Relaxed structures: F-43m GaP(100) on Fd-3m Ca2Ta2O7(100)

4 cells of GaP(100) on 1 of Ca2Ta2O7(100), with [011] along [011]; the film is strained by −4.2% and −4.2% in the plane and +3.9% along its normal. The learned potential PET-MAD placed the film on the substrate, for up to three pairs of terminations. DFT then relaxed up to 6 Å on each side of the interface, with the rest of the substrate held and the rest of the film rigid, and the same atoms of each slab alone.

The interface (14 Ca, 28 Ga, 49 O, 28 P and 14 Ta atoms), relaxed in r2SCAN+rVV10:
133
Lattice="7.3624 0 0 0 7.3624 0 0 0 53.76" pbc="T T F"
O 6.198 1.762 7.384
Ca 4.042 1.666 8.705
Ta 7.317 1.799 8.796
O 1.456 0.627 9.33
O 0.443 3.461 9.27
O 3.702 3.273 9.937
O 6.111 5.891 9.883
O 5.98 1.492 10.055
O 3.764 0.005 10.428
Ca 5.628 3.789 10.97
Ca 1.924 3.752 11.124
Ta 5.646 7.126 11.069
Ta 1.981 0.118 11.158
O 0.133 7.338 11.805
O 2.337 5.907 12.213
O 2.256 1.55 12.284
O 0.037 3.694 12.41
O 5.15 1.343 12.509
O 5.164 5.869 12.456
O 3.668 3.697 13.027
Ca 7.352 1.842 13.668
Ta 3.79 1.857 13.668
Ta 3.693 5.524 13.721
Ca 7.355 5.497 13.72
O 3.681 0 14.399
O 0 0 14.994
O 2.261 2.261 14.994
O 5.101 2.261 14.994
O 2.261 5.101 14.994
O 5.101 5.101 14.994
O 0 3.681 15.589
Ca 1.841 0 16.296
Ca 5.522 0 16.296
Ta 1.841 3.681 16.296
Ta 5.522 3.681 16.296
O 3.681 3.681 17.002
O 3.681 0 17.597
O 1.42 2.261 17.597
O 5.943 2.261 17.597
O 1.42 5.101 17.597
O 5.943 5.101 17.597
O 0 0 18.192
Ta 0 1.841 18.899
Ca 3.681 1.841 18.899
Ta 0 5.522 18.899
Ca 3.681 5.522 18.899
O 0 3.681 19.605
O 1.42 1.42 20.2
O 5.943 1.42 20.2
O 3.681 3.681 20.2
O 1.42 5.943 20.2
O 5.943 5.943 20.2
O 3.681 0 20.795
Ta 5.513 0.001 21.483
Ca 1.836 3.702 21.479
Ca 5.528 3.726 21.467
Ta 1.844 7.252 21.535
O 7.352 0.011 22.134
O 7.359 3.69 22.715
O 2.333 5.935 22.766
O 5.169 5.905 22.768
O 5.104 1.366 22.937
O 2.159 1.483 22.871
O 3.792 3.616 23.464
Ca 7.272 1.775 23.908
Ta 3.547 1.776 24.05
Ca 7.307 5.472 24.104
Ta 3.984 5.455 24.239
O 3.675 7.347 24.781
O 0.34 0.022 25.048
O 2.342 5.038 25.342
O 5.284 5.088 25.404
O 2.892 2.323 25.807
O 0.224 3.106 25.778
Ca 1.864 7.18 26.369
Ta 1.673 3.769 26.539
O 0.798 5.261 27.384
Ga 6.556 5.295 28.313
P 6.316 0.062 29.03
P 6.257 3.143 28.991
P 2.596 3.666 29.126
Ga 2.764 1.473 29.193
P 2.715 6.665 29.212
Ga 0.641 3.428 30.535
Ga 0.715 7.056 30.541
Ga 4.612 3.473 30.563
Ga 4.639 7.079 30.6
P 0.792 1.568 31.956
P 4.457 1.601 31.979
P 0.761 5.242 31.993
P 4.487 5.263 32.02
Ga 2.618 1.58 33.395
Ga 6.314 1.581 33.388
Ga 2.613 5.256 33.392
Ga 6.318 5.253 33.425
P 2.626 3.417 34.812
P 6.307 3.417 34.812
P 2.626 7.099 34.812
P 6.307 7.099 34.812
Ga 0.785 3.417 36.223
Ga 4.467 3.417 36.223
Ga 0.785 7.099 36.223
Ga 4.467 7.099 36.223
P 0.785 1.577 37.635
P 4.467 1.577 37.635
P 0.785 5.258 37.635
P 4.467 5.258 37.635
Ga 2.626 1.577 39.045
Ga 6.307 1.577 39.045
Ga 2.626 5.258 39.045
Ga 6.307 5.258 39.045
P 2.626 3.417 40.456
P 6.307 3.417 40.456
P 2.626 7.099 40.456
P 6.307 7.099 40.456
Ga 0.786 3.423 41.859
Ga 4.468 3.421 41.873
Ga 0.787 7.102 41.873
Ga 4.467 7.104 41.859
P 0.785 1.592 43.268
P 4.466 1.568 43.269
P 0.785 5.249 43.269
P 4.466 5.273 43.268
Ga 2.627 1.578 44.698
Ga 6.307 1.578 44.699
Ga 2.626 5.26 44.699
Ga 6.308 5.259 44.698
P 2.943 3.419 46.189
P 5.993 3.418 46.188
P 2.312 7.099 46.188
P 6.624 7.1 46.189
Ga 0.787 3.414 46.369
Ga 4.468 7.095 46.369

The strained slab of F-43m GaP(100) alone (28 Ga and 28 P atoms), relaxed in r2SCAN+rVV10:
56
Lattice="7.3624 0 0 0 7.3624 0 0 0 30.72" pbc="T T F"
Ga 2.624 1.591 6.57
Ga 6.305 5.272 6.57
P 6.307 0.089 6.792
P 6.307 3.092 6.792
P 2.626 3.77 6.792
P 2.626 6.773 6.792
Ga 0.785 3.432 8.288
Ga 4.466 3.431 8.288
Ga 0.785 7.112 8.288
Ga 4.466 7.113 8.288
P 0.796 1.591 9.716
P 4.455 1.591 9.716
P 0.773 5.272 9.716
P 4.477 5.272 9.716
Ga 2.625 1.591 11.133
Ga 6.306 1.591 11.119
Ga 2.625 5.272 11.119
Ga 6.306 5.272 11.133
P 2.624 3.431 12.537
P 6.305 3.431 12.537
P 2.624 7.112 12.537
P 6.305 7.112 12.537
Ga 0.783 3.431 13.948
Ga 4.465 3.431 13.948
Ga 0.783 7.112 13.948
Ga 4.465 7.112 13.948
P 0.783 1.591 15.359
P 4.465 1.591 15.359
P 0.783 5.272 15.359
P 4.465 5.272 15.359
Ga 2.624 1.591 16.77
Ga 6.305 1.591 16.77
Ga 2.624 5.272 16.77
Ga 6.305 5.272 16.77
P 2.624 3.431 18.181
P 6.305 3.431 18.181
P 2.624 7.112 18.181
P 6.305 7.112 18.181
Ga 0.784 3.437 19.583
Ga 4.466 3.435 19.598
Ga 0.785 7.116 19.598
Ga 4.465 7.118 19.583
P 0.783 1.605 20.992
P 4.465 1.582 20.994
P 0.783 5.263 20.994
P 4.465 5.287 20.992
Ga 2.625 1.591 22.423
Ga 6.305 1.592 22.424
Ga 2.624 5.273 22.424
Ga 6.306 5.273 22.423
P 2.941 3.433 23.914
P 5.991 3.432 23.912
P 2.309 7.113 23.912
P 6.622 7.114 23.914
Ga 0.785 3.427 24.094
Ga 4.466 7.109 24.094

The interface (14 Ca, 28 Ga, 49 O, 28 P and 14 Ta atoms), relaxed in r2SCAN+rVV10:
133
Lattice="7.3624 0 0 0 7.3624 0 0 0 56" pbc="T T F"
O 6.198 1.762 7.531
Ca 4.042 1.666 8.852
Ta 7.317 1.799 8.943
O 0.443 3.461 9.417
O 1.456 0.627 9.477
O 6.111 5.891 10.03
O 3.702 3.273 10.084
O 5.98 1.492 10.202
O 3.764 0.005 10.575
Ca 5.628 3.789 11.117
Ta 5.646 7.126 11.216
Ta 1.981 0.118 11.305
Ca 1.924 3.752 11.271
O 0.133 7.338 11.952
O 2.256 1.55 12.431
O 2.337 5.907 12.36
O 0.037 3.694 12.557
O 5.164 5.869 12.603
O 5.15 1.343 12.656
O 3.668 3.697 13.174
Ca 7.352 1.842 13.815
Ta 3.79 1.857 13.815
Ta 3.693 5.524 13.868
Ca 7.355 5.497 13.867
O 3.681 0 14.546
O 0 0 15.141
O 2.261 2.261 15.141
O 5.101 2.261 15.141
O 2.261 5.101 15.141
O 5.101 5.101 15.141
O 0 3.681 15.736
Ca 1.841 0 16.443
Ca 5.522 0 16.443
Ta 1.841 3.681 16.443
Ta 5.522 3.681 16.443
O 3.681 3.681 17.149
O 3.681 0 17.744
O 1.42 2.261 17.744
O 5.943 2.261 17.744
O 1.42 5.101 17.744
O 5.943 5.101 17.744
O 0 0 18.339
Ta 0 1.841 19.046
Ca 3.681 1.841 19.046
Ta 0 5.522 19.046
Ca 3.681 5.522 19.046
O 0 3.681 19.752
O 1.42 1.42 20.347
O 5.943 1.42 20.347
O 3.681 3.681 20.347
O 1.42 5.943 20.347
O 5.943 5.943 20.347
O 3.681 0 20.942
Ca 1.839 3.689 21.634
Ca 5.54 3.715 21.622
Ta 5.524 7.357 21.636
Ta 1.844 7.251 21.673
O 7.354 0.013 22.314
O 0.009 3.665 22.896
O 2.293 5.929 22.929
O 5.116 5.901 22.852
O 2.153 1.458 23.013
O 5.127 1.394 23.092
O 3.697 3.606 23.562
Ta 3.55 1.76 24.168
Ca 7.305 1.794 24.159
Ta 3.945 5.423 24.344
Ca 0.013 5.476 24.284
O 3.731 7.34 24.902
O 0.504 0.031 25.305
O 5.346 5.013 25.346
O 2.458 5.029 25.663
O 2.886 2.314 25.933
O 0.212 3.463 25.955
Ca 2.102 7.12 26.58
Ta 1.742 3.666 26.805
P 4.755 5.237 28.059
O 1.574 4.917 28.317
P 1.08 1.599 28.411
Ga 3.008 5.149 29.527
Ga 6.143 5.305 29.763
Ga 6.871 1.671 30.002
Ga 2.524 1.552 30.145
P 2.846 6.927 31.192
P 6.534 7.104 31.21
P 2.896 3.501 31.25
P 6.537 3.542 31.257
Ga 1.027 7.096 32.641
Ga 4.672 7.098 32.623
Ga 4.703 3.434 32.683
Ga 1.043 3.453 32.657
P 1.017 1.589 34.05
P 4.695 1.572 34.051
P 1.015 5.278 34.074
P 4.705 5.282 34.074
Ga 2.858 1.589 35.473
Ga 6.539 1.589 35.473
Ga 2.858 5.27 35.473
Ga 6.539 5.27 35.473
P 2.858 3.429 36.884
P 6.539 3.429 36.884
P 2.858 7.111 36.884
P 6.539 7.111 36.884
Ga 1.017 3.429 38.295
Ga 4.698 3.429 38.295
Ga 1.017 7.111 38.295
Ga 4.698 7.111 38.295
P 1.017 1.589 39.706
P 4.698 1.589 39.706
P 1.017 5.27 39.706
P 4.698 5.27 39.706
Ga 2.858 1.589 41.117
Ga 6.539 1.589 41.117
Ga 2.858 5.27 41.117
Ga 6.539 5.27 41.117
P 2.855 3.429 42.507
P 6.537 3.428 42.535
P 2.856 7.109 42.535
P 6.536 7.11 42.507
Ga 1.038 3.431 43.93
Ga 4.673 3.431 43.929
Ga 0.991 7.113 43.929
Ga 4.719 7.112 43.93
P 1.014 1.59 45.359
P 4.697 1.59 45.359
P 1.016 5.271 45.359
P 4.695 5.271 45.359
Ga 2.855 1.175 46.716
Ga 6.535 2.001 46.723
Ga 6.537 4.857 46.716
Ga 2.854 5.682 46.723
P 6.529 3.433 48.437
P 2.848 7.114 48.437

The strained slab of F-43m GaP(100) alone (28 Ga and 28 P atoms), relaxed in r2SCAN+rVV10:
56
Lattice="7.3624 0 0 0 7.3624 0 0 0 33.6" pbc="T T F"
P 0.982 1.597 6.649
P 4.663 5.279 6.649
Ga 2.398 1.615 8.367
Ga 6.927 1.615 8.366
Ga 3.246 5.296 8.365
Ga 6.079 5.296 8.367
P 2.82 3.456 9.732
P 6.505 3.455 9.732
P 2.824 7.136 9.731
P 6.501 7.137 9.732
Ga 4.662 3.44 11.156
Ga 0.981 3.468 11.16
Ga 0.981 7.122 11.156
Ga 4.662 7.149 11.16
P 0.98 1.613 12.563
P 4.661 1.615 12.573
P 0.98 5.296 12.573
P 4.661 5.294 12.563
Ga 2.821 1.615 13.978
Ga 6.502 1.615 13.978
Ga 2.821 5.296 13.978
Ga 6.502 5.296 13.978
P 2.821 3.456 15.389
P 6.502 3.456 15.389
P 2.821 7.137 15.389
P 6.502 7.137 15.389
Ga 0.98 3.456 16.8
Ga 4.661 3.456 16.8
Ga 0.98 7.137 16.8
Ga 4.661 7.137 16.8
P 0.98 1.615 18.211
P 4.661 1.615 18.211
P 0.98 5.296 18.211
P 4.661 5.296 18.211
Ga 2.821 1.615 19.622
Ga 6.502 1.615 19.622
Ga 2.821 5.296 19.622
Ga 6.502 5.296 19.622
P 2.818 3.455 21.012
P 6.5 3.455 21.04
P 2.819 7.136 21.04
P 6.499 7.136 21.012
Ga 1.001 3.457 22.435
Ga 4.636 3.458 22.434
Ga 0.955 7.139 22.434
Ga 4.682 7.138 22.435
P 0.977 1.616 23.864
P 4.661 1.616 23.864
P 0.98 5.298 23.864
P 4.658 5.297 23.864
Ga 2.819 1.202 25.221
Ga 6.499 2.027 25.228
Ga 6.5 4.883 25.221
Ga 2.817 5.709 25.228
P 6.492 3.46 26.941
P 2.811 7.141 26.941
